Relaxed structures: BaY on amorphous ZrO2

The learned potential PET-MAD made the oxide and the electrode by melting and quenching. DFT then relaxed the atoms toward forces of 0.1 eV/Å.

A periodic stack of oxide and electrode (Ba13O84Y12Zr42), relaxed in r2SCAN:
151
Lattice="10.5 0 0 0 10.5 0 0 0 25.3994" pbc="T T T"
Zr 3.2 3.264 0.043
O 1.166 3.929 0.035
Zr 10.124 9.764 0.114
Zr 3.373 10.127 0.079
O 8.501 8.605 0.418
Zr 1.225 6.104 0.464
Zr 6.699 1.531 0.8
O 5.122 3.431 0.991
O 4.757 8.886 1.05
O 0.236 1.124 1.125
O 3.192 1.364 1.125
Zr 10.034 3.16 1.131
O 7.951 3.211 1.369
Zr 6.565 4.906 1.37
O 0.297 8.235 1.389
O 5.041 6.381 1.458
Zr 6.781 8.485 1.549
O 7.74 6.559 1.983
O 2.719 3.695 2.099
O 10.398 5.08 2.059
O 2.558 9.533 2.131
O 7.125 10.318 2.12
O 2.194 6.506 2.346
Zr 1.736 1.034 2.609
Zr 3.857 7.789 2.568
O 5.839 1.743 2.676
Zr 4.436 3.202 3.13
O 0.462 2.784 3.186
Zr 0.977 8.25 3.28
O 6.071 4.52 3.403
O 5.729 8.073 3.43
Zr 1.49 4.673 3.581
Zr 8.97 6.292 3.558
O 0.767 10.249 3.821
O 9.399 8.308 3.919
O 8.917 1.082 4.008
O 3.068 1.719 4.039
Zr 6.867 0.992 4.284
O 0.451 6.379 4.261
O 8.742 4.422 4.37
O 3.402 4.681 4.377
O 2.905 8.068 4.376
O 5.367 2.586 5.025
Zr 9.752 2.757 4.993
O 5.301 10.337 5.029
O 7.501 6.546 5.156
Zr 9.712 10.009 5.208
Zr 6.758 4.296 5.325
Zr 6.352 8.302 5.321
O 7.68 9.812 5.499
O 1.053 3.955 5.584
Zr 3.97 1.166 5.78
O 7.715 2.429 5.761
O 0.801 8.868 6.093
O 10.266 1.228 6.45
Zr 3.26 4.589 6.425
Zr 2.876 8.269 6.415
O 5.282 4.92 6.549
O 4.97 8.037 6.7
Ba 10.008 6.622 6.843
O 3.091 10.275 6.963
O 3.188 2.615 7.082
O 2.492 6.382 7.064
Y 0.745 3.219 7.806
Y 8.293 1.804 7.857
Y 0.978 10.313 7.939
Ba 5.908 5.655 8.906
Ba 5.479 9.588 8.902
Y 3.543 2.426 9.287
Y 2.089 6.158 9.346
Y 9.417 4.841 10.401
Y 9.334 8.672 10.353
Y 0.197 1.599 10.83
Y 2.1 9.194 10.931
Y 7.013 2.253 11.294
Ba 3.481 4.292 12.779
Ba 6.58 7.031 12.844
Y 0.715 7.022 12.949
Ba 4.193 0.218 13.348
Ba 9.521 10.303 13.997
Ba 9.421 3.944 14.079
Ba 2.446 8.602 16.653
Ba 2.608 4.232 16.946
Ba 6.612 1.609 16.956
Ba 6.706 5.782 17.323
Ba 8.815 8.678 18.071
O 1.937 10.483 18.447
O 0.796 7.632 18.501
O 6.651 3.568 18.714
O 5.486 0.319 18.811
O 4.467 5.612 18.757
Y 0.031 1.05 18.889
O 3.642 2.649 18.948
O 1.385 4.841 18.956
O 6.521 7.528 19.099
O 3.647 8.711 19.215
Zr 3.553 0.669 19.47
O 8.559 5.479 19.641
O 8.071 1.278 19.71
O 10.119 3.003 19.663
Zr 10.492 6.165 19.721
Zr 4.964 3.964 19.878
O 10.335 9.762 19.984
Zr 8.209 3.359 20.111
Zr 4.648 7.226 20.094
Zr 1.718 8.7 20.065
Zr 6.608 0.033 20.44
Zr 1.528 3.559 20.537
O 1.815 1.507 20.7
Zr 7.523 7.176 20.916
O 6.042 5.511 20.985
O 3.335 4.348 21.075
O 4.527 0.654 21.339
O 5.78 8.626 21.345
O 0.417 5.104 21.377
O 2.922 7.197 21.427
O 6.031 3.021 21.475
Zr 9.721 9.086 21.802
O 1.65 9.669 21.908
O 8.623 3.36 22.111
O 6.88 0.517 22.508
O 1.217 3.149 22.687
O 8.268 5.812 22.666
O 7.874 8.39 22.75
Zr 1.504 1.044 22.77
O 9.994 0.572 22.85
Zr 3.137 5.372 22.868
Zr 5.06 1.809 23.013
Zr 6.45 4.651 22.957
O 5.045 6.184 23.167
Zr 10.211 4.596 23.282
Zr 1.94 8.088 23.307
Zr 5.996 9.271 23.31
Zr 8.433 1.739 23.423
O 4.369 3.695 23.558
O 1.298 6.057 23.596
O 4 8.909 23.701
O 10.22 8.371 23.84
O 3.166 1.479 23.932
O 6.686 2.67 24.126
Zr 8.354 7.11 24.372
O 9.51 3.072 24.509
O 1.521 10.091 24.524
O 5.422 0.406 24.775
O 6.391 7.98 24.835
O 6.957 5.423 24.856
Zr 4.413 7.058 24.919
O 9.785 5.821 24.977
O 3.215 5.327 25.124
O 8.355 0.693 25.208
O 2.497 7.802 25.397

A periodic stack of oxide and electrode (Ba13O84Y12Zr42), relaxed in r2SCAN:
151
Lattice="10.5 0 0 0 10.5 0 0 0 25.0535" pbc="T T T"
O 2.694 8.849 0.017
O 7.725 9.848 0.037
Zr 6.732 5.571 0.17
O 2.751 1.209 0.489
Zr 1.793 3.132 0.492
Zr 9.238 3.297 0.842
O 0.341 4.626 1.209
Zr 9.21 8.912 1.151
O 2.983 6.565 1.342
O 0.264 7.248 1.319
O 5.723 1.326 1.545
O 0.225 2.091 1.622
O 8.362 5.138 1.665
Zr 2.075 8.476 1.921
O 5.718 5.072 2
O 3.162 3.351 2.068
O 0.486 9.712 2.057
O 7.894 2.675 2.187
O 3.772 9.655 2.341
O 8.642 0.028 2.376
Zr 3.714 1.199 2.403
O 8.571 7.609 2.631
Zr 3.703 5.292 2.744
Zr 10.102 5.96 2.807
Zr 10.373 0.864 3.253
Zr 6.99 1.012 3.253
Zr 7.283 4.394 3.295
O 6.381 9.418 3.489
O 2.094 0.87 3.623
O 1.618 5.541 3.722
O 4.451 6.819 3.905
O 2.311 8.395 4.01
O 4.896 0.955 4.118
O 9.191 4.589 4.07
O 6.466 2.885 4.295
Zr 4.449 8.973 4.269
Zr 7.55 8.014 4.351
O 8.601 1.383 4.491
O 3.857 4.285 4.689
O 9.987 7.06 4.714
O 0.488 2.51 4.752
O 7.138 5.93 4.835
O 0.068 10.397 5.19
Zr 1.825 3.791 5.324
Zr 1.549 7.006 5.335
Zr 2.053 0.243 5.631
Zr 4.944 2.604 5.619
O 5.782 8.043 5.633
O 8.208 9.183 5.716
Zr 5.058 6.085 5.857
Zr 9.049 5.506 6.034
O 3.769 9.762 6.031
O 2.987 2.119 6.052
Zr 9.581 1.781 6.2
O 0.625 5.23 6.283
O 3.172 6.471 6.468
O 1.288 8.595 6.604
O 5.534 4.302 6.685
O 8.77 3.549 6.863
Zr 9.848 9.111 6.864
O 5.693 1.83 7.301
O 9.204 7.139 7.325
Ba 6.348 9.882 7.459
O 8.935 0.472 7.572
Y 6.957 3.583 8.158
Ba 2.96 8.193 8.603
Ba 3.334 2.093 8.85
Ba 0.539 4.899 8.878
Y 8.03 7.033 9.211
Ba 9.97 0.516 9.881
Y 5.152 5.706 10.697
Y 8.394 4.453 11.503
Y 6.358 9.254 11.875
Y 10.051 7.468 12.154
Y 5.571 2.766 12.332
Y 1.944 4.366 12.299
Y 3.35 7.646 12.733
Y 2.799 0.766 12.955
Ba 9.377 1.452 13.289
Y 6.507 6.219 13.7
Y 4.926 9.639 15.42
Ba 3.603 4.038 15.479
Ba 8.542 9.02 15.632
Ba 9.906 4.863 15.676
Ba 1.62 8.411 15.785
Ba 7.143 2.122 16.767
O 6.406 10.189 16.896
Ba 1.108 1.462 17.263
Ba 5.779 5.821 17.987
O 0.738 4.532 18.13
O 8.459 8.873 18.194
O 1.453 7.616 18.327
O 3.525 4.457 18.397
O 5.791 3.073 18.639
Zr 6.546 9.301 18.676
O 8.437 3.584 18.832
Zr 2.195 5.867 18.989
Zr 10.284 8.685 19.046
Zr 2.938 9.162 19.19
Zr 3.921 2.703 19.344
O 2.649 0.964 19.383
O 9.542 6.505 19.431
O 10.177 0.717 19.682
Zr 10.021 4.505 19.732
O 3.704 7.118 19.793
O 4.764 9.754 19.814
O 6.589 7.428 19.89
O 7.036 0.305 19.985
Zr 6.981 3.395 20.284
O 1.311 9.289 20.439
O 1.297 5.431 20.689
Zr 1.442 1.198 21.025
O 5.274 2.204 21.011
O 5.621 4.808 20.952
O 9.168 8.834 20.965
Zr 8.803 0.382 21.104
O 2.809 3.051 21.147
Zr 8.329 6.906 21.081
O 0.186 3.047 21.268
O 8.44 4.787 21.251
Zr 5.02 6.888 21.373
Zr 5.43 0.175 21.534
O 7.995 2.214 21.609
O 2.986 0.391 22.198
O 0.014 0.315 22.34
O 4.917 8.691 22.41
Zr 1.576 4.368 22.481
O 9.903 6.902 22.463
O 6.873 6.977 22.486
Zr 0.443 8.722 22.461
O 3.821 5.691 22.604
O 7.1 10.212 22.604
Zr 4.628 3.563 22.665
Zr 9.194 3.409 22.832
O 2.237 8.011 22.764
O 5.084 1.496 23.442
O 3.005 3.464 23.901
Zr 6.573 8.505 23.926
O 0.368 3.076 24.036
O 5.971 4.169 23.994
O 1.525 5.757 24.087
Zr 3.466 10.484 24.108
Zr 3.177 6.963 24.228
O 8.663 4.798 24.291
O 10.238 8.622 24.343
O 8.259 2.206 24.417
Zr 10.067 6.346 24.448
O 5.299 6.963 24.732
O 5.241 9.85 24.74
Zr 6.62 1.027 24.779
O 7.996 7.26 24.981

A periodic stack of oxide and electrode (Ba13O84Y12Zr42), relaxed in r2SCAN:
151
Lattice="10.5 0 0 0 10.5 0 0 0 25.1687" pbc="T T T"
O 2.821 2.244 0.016
Zr 3.923 4.144 0.069
Zr 7.421 2.135 0.151
Zr 7.479 9.522 0.224
O 9.234 3.466 0.385
O 1.662 8.259 0.455
O 5.65 5.273 0.551
O 0.878 0.872 0.931
O 2.765 5.681 0.852
O 9.583 8.96 0.944
O 8.619 0.683 1.026
O 6.028 0.436 1.229
O 3.389 10.347 1.396
O 0.291 6.016 1.635
O 8.05 5.764 1.718
O 4.555 8.094 1.712
O 0.992 3.33 1.782
O 7.22 3.031 1.983
Zr 5.981 6.727 1.973
O 7.113 8.504 2.061
Zr 2.486 1.705 2.179
O 3.709 3.573 2.176
Zr 9.318 7.411 2.231
Zr 2.325 8.675 2.349
Zr 9.256 3.757 2.536
Zr 10.074 0.077 2.559
Zr 1.894 5.074 2.596
Zr 5.341 9.72 2.765
Zr 5.526 2.671 3.058
O 0.374 8.483 3.133
O 1.666 0.074 3.279
O 4.308 1.071 3.447
O 9.845 2.052 3.475
O 2.558 6.781 3.476
O 5.53 6.806 3.926
O 0.221 4.644 3.996
O 3.741 9.112 3.993
O 8.527 7.149 4.094
O 8.146 4.266 4.166
O 2.273 2.526 4.353
O 9.241 10.123 4.412
O 5.066 3.916 4.535
O 6.436 9.599 4.505
O 6.722 1.907 4.573
Zr 2.854 0.255 5.037
Zr 9.376 5.637 5.31
Zr 3.551 7.354 5.261
Zr 6.865 7.702 5.31
Zr 0.289 2.566 5.398
Zr 7.706 0.474 5.61
Zr 6.861 3.749 5.701
Zr 10.397 9.081 5.788
O 1.007 0.579 5.856
Zr 3.464 3.474 5.942
O 2.276 8.845 6.026
O 0.082 7.04 6.093
O 3.178 5.555 6.161
O 7.405 5.793 6.228
O 5.163 7.711 6.431
O 8.326 8.735 6.445
O 3.836 1.345 6.489
O 9.681 4.028 6.525
O 1.675 3.234 6.833
O 5.189 3.665 7.119
O 6.911 0.219 7.475
Ba 1.187 5.56 7.934
Y 5.466 1.675 8.033
Ba 5.441 6.004 8.37
Ba 2.004 10.273 8.473
Y 8.142 9.335 8.577
Ba 9.131 2.57 8.69
Y 0.094 7.683 10.915
Y 5.137 9.929 11.114
Ba 2.629 2.758 11.502
Ba 6.379 3.147 12.009
Y 3.139 6.755 12.091
Y 8.957 0.144 12.228
Ba 7.213 7.128 12.511
Y 10.19 4.288 12.675
Y 1.918 9.843 13.023
Y 0.225 7.173 14.038
Ba 5.226 10.351 14.838
Ba 3.19 4.344 15.319
Ba 7.789 3.003 15.999
Ba 9.19 9.331 16.403
Y 2.297 8.09 16.77
Y 10.275 5.283 16.892
Ba 5.921 6.729 16.912
Ba 1.958 1.458 17.054
O 1.288 6.472 18.031
O 4.303 4.474 18.274
O 2.107 9.688 18.306
O 4.413 1.226 18.439
O 3.9 7.597 18.486
O 6.941 3.056 18.622
Zr 4.313 9.706 18.819
O 9.852 8.516 18.888
Zr 3.062 5.834 19.071
O 9.701 4.651 19.215
Y 7.673 1.086 19.384
Zr 4.976 2.899 19.449
Zr 7.695 4.889 19.442
Zr 0.022 6.638 19.727
Zr 0.629 9.926 19.729
O 1.541 1.405 19.83
O 6.536 6.628 19.854
Zr 7.887 8.263 19.874
O 6.095 9.617 19.894
Zr 0.388 3.118 20.071
O 1.457 5.011 20.413
O 1.455 8.006 20.507
O 8.83 10.096 20.629
O 6.054 1.562 20.827
O 9.18 2.248 20.813
O 3.89 5.775 20.915
O 3.513 10.046 20.891
O 3.653 2.943 21.022
O 6.17 4.235 20.974
O 9.13 7.005 21.148
Zr 5.708 6.461 21.707
O 0.817 10.331 21.738
Zr 2.5 1.199 21.791
O 7.021 8.373 21.905
O 1.299 2.885 22.046
Zr 5.484 9.889 21.97
Zr 2.615 4.585 22.158
O 4.444 8.094 22.213
Zr 9.122 0.787 22.302
Zr 2.331 8.47 22.277
Zr 5.854 2.827 22.526
O 4.423 1.175 22.809
O 7.199 6.014 22.948
O 2.365 6.51 23.019
O 7.341 1.24 23.112
Zr 8.744 7.593 23.084
O 4.408 4.329 23.231
O 0.466 8.092 23.373
O 2.5 10.156 23.645
O 8.906 9.607 23.683
O 10.386 1.285 23.799
O 7.295 3.615 23.8
O 5.75 9.761 24.092
O 1.712 4.359 24.163
O 9.665 5.983 24.165
Zr 1.135 6.449 24.71
Zr 0.447 9.813 24.691
Zr 7.792 5.28 24.814
Zr 4.32 0.566 24.871
O 5.351 2.427 24.933
O 7.607 7.527 24.872
Zr 0.682 2.731 24.964

A periodic stack of oxide and electrode (Ba13O84Y12Zr42), relaxed in r2SCAN:
151
Lattice="10.5 0 0 0 10.5 0 0 0 25.9661" pbc="T T T"
O 6.037 3.448 0.007
O 8.076 10.347 0.048
Zr 0.266 6.904 0.079
Zr 7.282 8.386 0.088
O 8.498 2.819 0.166
Zr 7.636 4.985 0.162
Zr 6.595 1.382 0.3
Zr 4.029 6.254 0.331
Zr 3.675 9.757 0.313
O 2.167 5.788 0.815
O 10.297 1.139 1.123
O 8.363 6.843 1.108
O 0.168 3.71 1.307
O 3.75 8.109 1.425
O 2.447 0.292 1.564
O 4.976 0.765 1.627
O 10.172 8.953 1.597
O 6.516 8.905 1.848
O 2.828 3.379 1.931
O 7.665 4.267 2.13
O 4.99 5.805 2.085
O 0.184 6.368 2.086
O 7.427 1.37 2.232
Zr 9.069 2.644 2.224
Zr 1.474 4.751 2.547
Zr 0.747 10.444 2.715
Zr 3.519 1.798 2.787
Zr 9.285 7.508 3.017
Zr 6.438 10.344 3.228
Zr 6.187 4.827 3.434
Zr 4.192 7.493 3.369
O 9.809 1.229 3.725
O 2.564 6.22 3.703
O 4.864 3.283 3.826
O 9.972 3.836 3.755
O 7.674 6.367 3.94
O 1.895 1.242 3.956
O 8.044 9.008 4.022
O 4.745 0.77 4.314
O 5.46 8.778 4.339
O 0.179 9.208 4.325
O 2.011 3.819 4.541
O 10.171 6.623 4.727
O 5.156 6.072 4.819
Zr 0.49 2.51 5.014
O 7.206 3.77 4.996
O 7.272 0.803 5.071
Zr 1.731 7.825 5.055
Zr 8.898 4.997 5.275
Zr 9.099 10.371 5.325
Zr 3.387 5.02 5.394
Zr 5.704 2.299 5.522
Zr 7.073 7.736 5.587
Zr 4.266 9.734 5.81
O 10.299 1.121 6.379
O 10.107 3.884 6.413
O 2.486 9.096 6.431
O 4.445 3.649 6.524
O 2.226 6.221 6.483
O 7.992 6.253 6.622
O 8.412 8.973 6.653
O 4.992 0.888 6.943
O 5.587 8.491 6.86
Ba 10.286 7.128 7.702
Ba 3.958 7.031 8.297
Ba 6.835 10.115 8.468
Ba 9.939 2.484 8.625
Ba 3.963 2.488 8.845
Ba 7.887 6.266 11.034
Y 1.342 4.994 11.264
Y 1.742 8.756 11.307
Y 5.059 9.687 11.965
Y 4.104 6.462 12.126
Ba 9.067 10.308 12.607
Y 2.322 1.375 13.034
Ba 5.626 3.268 12.977
Y 9.666 3.528 13.486
Y 10.475 6.925 13.958
Y 6.639 7.376 14.483
Y 3.195 8.569 14.535
Y 2.23 4.672 14.572
Y 5.765 0.269 15.151
Ba 9.413 9.626 16.831
Ba 2.225 1.396 17.099
Ba 9.323 4.221 17.115
Ba 5.312 4.588 17.187
Ba 2.064 7.275 17.68
Y 5.85 8.34 18.014
O 4.581 6.679 18.661
O 7.437 5.09 18.927
O 0.551 10.016 19.126
O 7.257 1.83 19.314
O 0.501 2.838 19.287
O 2.953 1.173 19.668
O 5.587 9.772 19.713
O 4.993 3.892 19.908
O 0.283 6.699 19.899
Zr 8.585 6.505 19.996
Zr 7.547 10.425 20.045
Zr 7.022 3.55 20.222
O 2.787 8.056 20.19
Zr 0.428 4.597 20.333
Zr 0.731 1.162 20.398
Zr 4.003 6.235 20.532
Zr 0.602 8.569 20.636
Zr 3.736 9.884 20.651
Zr 3.584 2.758 20.83
O 2.591 4.735 20.793
O 8.988 8.872 20.788
O 9.289 1.116 21.002
O 8.871 4.339 21.036
O 1.81 10.072 21.62
O 5.63 6.153 21.665
O 1.702 2.32 21.838
O 4.258 1.024 21.981
O 8.492 6.695 22.15
O 7.098 10.318 22.104
O 6.749 2.959 22.151
O 0.477 5.055 22.376
O 4.526 8.882 22.361
O 3.222 6.741 22.516
O 0.33 8.229 22.648
Zr 8.343 1.532 22.779
O 3.818 3.472 22.757
Zr 8.666 8.662 22.875
Zr 9.019 4.962 23.085
Zr 2.316 4.99 23.228
Zr 5.296 6.971 23.496
Zr 5.383 10.419 23.474
O 9.484 2.961 23.592
Zr 2.205 8.346 23.587
O 9.319 10.47 23.645
Zr 2.571 1.671 23.681
O 6.783 8.415 23.832
Zr 5.566 3.417 23.952
O 7.175 4.841 24.037
O 6.796 1.49 24.169
O 3.148 10.185 24.231
O 4.332 5.24 24.437
O 1.524 6.484 24.416
O 1.797 3.473 24.539
O 4.387 1.79 24.634
O 0.89 1.097 24.758
O 3.915 7.847 24.873
O 9.234 8.159 24.973
O 9.593 5.252 25.161
Zr 0.038 2.853 25.454
O 1.29 8.778 25.468
O 5.576 9.997 25.487
O 6.173 6.609 25.646
Zr 10.092 10.113 25.613

A periodic stack of oxide and electrode (Ba13O84Y12Zr42), relaxed in r2SCAN:
151
Lattice="10.5 0 0 0 10.5 0 0 0 25.1024" pbc="T T T"
Zr 7.878 3.24 0.229
Zr 2.767 7.863 0.157
Zr 10.158 10.346 0.25
O 1.073 9.052 0.36
Zr 10.343 5.638 0.596
O 3.618 1.299 0.715
O 6.23 9.723 1.009
O 6.261 1.991 1.121
O 1.262 3.873 1.079
O 8.942 1.704 1.175
O 1.591 6.494 1.166
O 4.065 4.049 1.287
O 6.586 4.588 1.258
O 1.01 1.215 1.367
O 3.564 9.187 1.411
O 4.165 6.637 1.465
O 6.784 7.334 1.654
O 9.18 4.248 1.847
O 9.022 9.654 1.932
Zr 7.357 0.436 2.128
Zr 2.754 5.232 2.327
O 9.719 6.748 2.272
Zr 2.767 0.428 2.384
Zr 5.162 8.325 2.437
Zr 0.065 2.737 2.539
Zr 7.853 5.852 2.547
Zr 5.58 3.359 2.774
O 4.129 1.788 3.311
Zr 9.712 8.437 3.534
O 6.456 9.623 3.552
O 1.011 9.678 3.587
O 1.656 1.743 3.699
O 1.256 4.323 3.712
O 6.718 1.688 3.785
O 3.705 9.704 3.808
O 4.174 4.385 3.88
O 6.997 4.523 3.874
O 2.702 6.625 3.923
O 9.547 1.766 4.048
O 5.402 7.273 4.21
O 8.099 7.012 4.264
Zr 5.113 0.482 4.763
Zr 2.912 2.921 4.935
Zr 2.322 8.532 4.858
O 0.398 7.535 4.973
O 8.858 9.561 4.958
Zr 0.575 0.751 5.293
Zr 1.166 5.662 5.345
Zr 6.77 8.511 5.398
Zr 8.102 1.425 5.524
Zr 4.295 6.151 5.579
Zr 7.871 5.264 5.808
O 4.236 1.829 5.992
O 6.662 0.109 6.127
O 2.804 4.632 6.075
O 1.391 2.324 6.171
O 9.929 5.127 6.171
O 1.637 9.819 6.282
O 7.841 3.178 6.382
O 2.544 7.121 6.415
O 5.855 5.226 6.486
O 9.627 0.927 6.754
O 7.753 7.227 6.795
Ba 9.917 8.529 7.34
Ba 5.535 3.023 7.937
Ba 10.167 3.236 8.062
Ba 3.466 8.832 8.204
Y 6.437 6.659 8.391
Ba 7.734 10.441 10.559
Y 3.602 5.326 11.094
Ba 1.51 0.187 11.268
Y 7.122 4.869 11.365
Y 10.232 6.914 11.354
Y 5.021 2.162 12.242
Ba 5.475 8.343 12.611
Y 8.386 2.459 13.403
Ba 1.333 3.926 13.759
Y 2.009 7.47 13.848
Y 9.395 9.467 13.919
Y 5.027 4.552 14.377
Ba 8.637 6.151 15.026
Ba 2.023 0.508 15.599
Ba 6.127 1.046 16.364
Ba 5.271 7.462 16.878
Y 9.784 3.123 17.02
Y 1.418 6.94 17.365
Y 3.02 3.799 17.827
Ba 9.098 9.513 18.02
O 1.819 0.162 18.108
O 9.805 1.477 18.508
O 4.766 10.362 18.525
O 3.189 7.753 18.607
O 4.701 5.182 18.694
O 7.293 0.815 18.837
O 8.691 4.11 18.838
O 7.114 6.877 18.779
O 2.002 5.352 18.93
Zr 6.707 4.807 18.99
O 0.039 7.219 18.998
Zr 3.063 9.637 19.257
Zr 1.132 1.704 19.358
Zr 10.461 5.038 19.596
O 3.193 2.433 19.672
Zr 8.462 2.178 20.048
O 6.393 3.005 19.986
Zr 5.749 0.804 20.139
Zr 3.567 6.201 20.061
O 1.267 9.647 20.486
O 8.75 8.951 20.614
Zr 7.173 7.431 20.713
O 6.697 5.398 21.002
O 4.964 7.39 21.042
Zr 0.071 8.037 21.022
O 6.353 9.492 21.023
O 9.212 6.382 21.169
O 3.723 10.109 21.195
O 1.931 6.955 21.254
O 1.472 1.674 21.442
O 0.702 4.436 21.378
O 3.573 4.728 21.512
O 9.322 1.078 21.665
Zr 3.249 2.716 21.758
O 8.503 3.628 21.808
O 5.129 1.912 21.883
Zr 6.466 3.517 22.144
Zr 8.027 10.148 22.237
Zr 10.35 2.772 22.382
Zr 4.814 8.793 22.511
Zr 1.746 10.298 22.452
Zr 1.898 5.529 22.72
O 0.116 9.153 22.727
O 7.544 7.759 22.807
Zr 8.666 5.743 23.076
O 1.859 3.513 23.331
O 3.19 1.239 23.39
O 2.965 8.849 23.412
O 5.954 10.181 23.463
O 7.116 2.192 23.749
O 0.253 6.236 23.659
O 4.735 3.464 23.835
O 6.849 4.928 23.752
O 0.577 1.168 23.909
O 9.47 4.037 24.224
O 3.231 6.01 24.151
Zr 5.187 1.438 24.311
O 5.326 7.544 24.288
O 8.466 9.85 24.32
Zr 2.072 2.292 24.947
Zr 5.023 5.291 24.915
Zr 7.181 8.245 24.876
O 8.557 6.596 25.01

A periodic stack of oxide and electrode (Ba13O84Y12Zr42), relaxed in r2SCAN:
151
Lattice="10.5 0 0 0 10.5 0 0 0 25.2946" pbc="T T T"
O 10.379 8.323 0.028
Zr 7.984 1.957 0.244
Zr 3.932 0.004 0.314
Zr 6.684 8.66 0.354
Zr 3.623 3.437 0.579
O 0.191 5.15 0.842
O 5.787 6.806 0.814
O 7.13 0.09 0.867
O 7.355 3.962 0.911
O 9.771 2.493 1.125
O 1.811 2.802 1.208
Zr 9.782 6.752 1.253
O 2.174 10.459 1.365
O 4.92 9.143 1.487
O 4.558 1.679 1.616
O 2.386 7.73 1.649
O 3.903 5.002 1.861
O 10.315 0.013 2.007
O 8.055 8.348 1.96
Zr 4.186 7.319 2.202
O 7.627 1.819 2.572
Zr 8.324 10.263 2.575
Zr 0.758 2.006 2.697
O 8.562 5.874 2.817
Zr 7.929 3.848 2.948
Zr 1.544 9.118 2.943
O 10.495 7.756 2.976
Zr 5.557 1.399 3.412
O 9.846 3.24 3.609
O 5.822 3.487 3.666
O 3.492 8.821 3.716
O 6.566 10.153 3.725
O 2.295 3.139 3.78
Zr 3.749 4.575 3.862
O 5.136 6.444 3.91
O 1.399 0.509 4.083
Zr 8.889 7.358 4.178
O 2.562 6.075 4.288
O 9.05 9.621 4.493
O 4.03 1.058 4.76
O 7.944 4.287 5.057
O 1.285 8.737 5.236
O 6.704 1.595 5.462
O 9.985 6.284 5.489
O 7.383 7.813 5.526
Zr 3.393 9.688 5.521
Zr 9.998 3.925 5.595
Zr 2.456 2.327 5.705
Zr 5.377 7.205 5.711
Zr 7.223 10.131 5.722
O 4.163 3.706 5.797
O 0.285 2.034 5.928
Zr 6.235 3.566 5.901
Zr 1.594 6.698 5.901
Zr 0.139 10.423 5.986
O 5.341 9.337 6.125
O 1.377 4.475 6.181
O 3.451 7.638 6.456
O 2.261 0.446 6.738
O 5.973 5.599 6.706
O 8.807 10.277 6.971
O 9.42 4.022 7.562
Ba 8.361 6.487 7.741
Y 1.007 4.245 8.433
Ba 4.37 4.501 8.492
Y 2.226 1.013 8.883
Y 8.39 3.144 9.307
Ba 2.74 7.924 9.491
Ba 9.157 9.873 9.53
Y 5.549 1.448 10.626
Y 0.394 2.406 11.399
Y 10.34 5.714 11.67
Y 3.174 3.951 11.782
Ba 6.492 5.877 12.073
Y 2.988 0.443 12.456
Y 8.156 2.784 13.076
Ba 6.575 9.601 13.377
Ba 10.3 9.833 13.638
Ba 2.953 7.024 13.686
Y 5.022 2.466 14.153
Y 0.961 3.68 14.381
Ba 8.323 6.014 15.976
Y 8.646 2.315 16.678
Ba 4.373 4.944 16.971
Ba 5.398 9.142 17.124
Ba 2.072 1.536 17.266
Ba 0.58 8.392 17.613
O 10.38 2.976 17.942
O 2.067 6.434 18.249
O 9.732 6.203 18.361
O 7.513 8.272 18.451
O 5.052 3.096 18.692
O 8.083 1.54 18.763
Zr 0.758 4.821 18.781
O 3.414 8.937 18.901
O 0.388 0.31 19.015
O 5.811 0.041 19.309
Zr 6.816 3.13 19.526
Zr 7.804 10.047 19.631
O 2.965 1.588 19.719
O 4.64 5.76 19.732
Zr 9.922 2.02 19.82
Zr 8.35 6.887 19.757
Zr 3.094 7.05 19.843
Zr 3.537 3.477 20.069
O 9.393 8.632 20.08
Zr 4.062 10.432 20.246
O 7.463 5.005 20.34
O 10.14 4.021 20.369
O 2.05 5.057 20.456
Zr 0.386 9.834 20.81
O 6.69 7.503 20.942
O 1.558 7.995 20.874
O 8.235 2.456 21.227
O 5.346 3.674 21.243
O 4.367 8.753 21.505
Zr 5.793 5.755 21.562
O 2.3 10.2 21.615
O 7.369 10.205 21.624
O 0.32 1.399 21.654
O 9.104 6.444 21.853
O 4.51 1.075 21.966
O 2.88 3.237 22.113
Zr 8.923 4.294 22.097
O 3.553 6.457 22.126
Zr 6.19 8.776 22.553
Zr 8.818 0.894 22.657
Zr 2.037 5.147 22.656
Zr 2.628 8.367 22.665
Zr 2.372 1.384 22.755
O 10.161 9.51 22.767
O 7.034 4.543 22.947
Zr 5.386 2.578 23.032
O 0.169 4.607 23.11
O 5.911 6.811 23.348
O 1.226 7.048 23.327
Zr 9.615 7.626 23.431
O 6.918 1.576 23.726
O 9.082 2.907 23.844
O 7.779 8.702 23.869
O 5.185 9.423 24.244
O 2.423 9.808 24.174
O 1.087 1.592 24.258
O 3.85 1.748 24.367
O 5.084 4.041 24.525
O 2.361 4.303 24.486
O 9.217 0.48 24.681
Zr 6.63 5.409 24.838
O 8.491 6.422 24.894
Zr 0.377 3.513 24.966
Zr 0.529 10.28 25.223
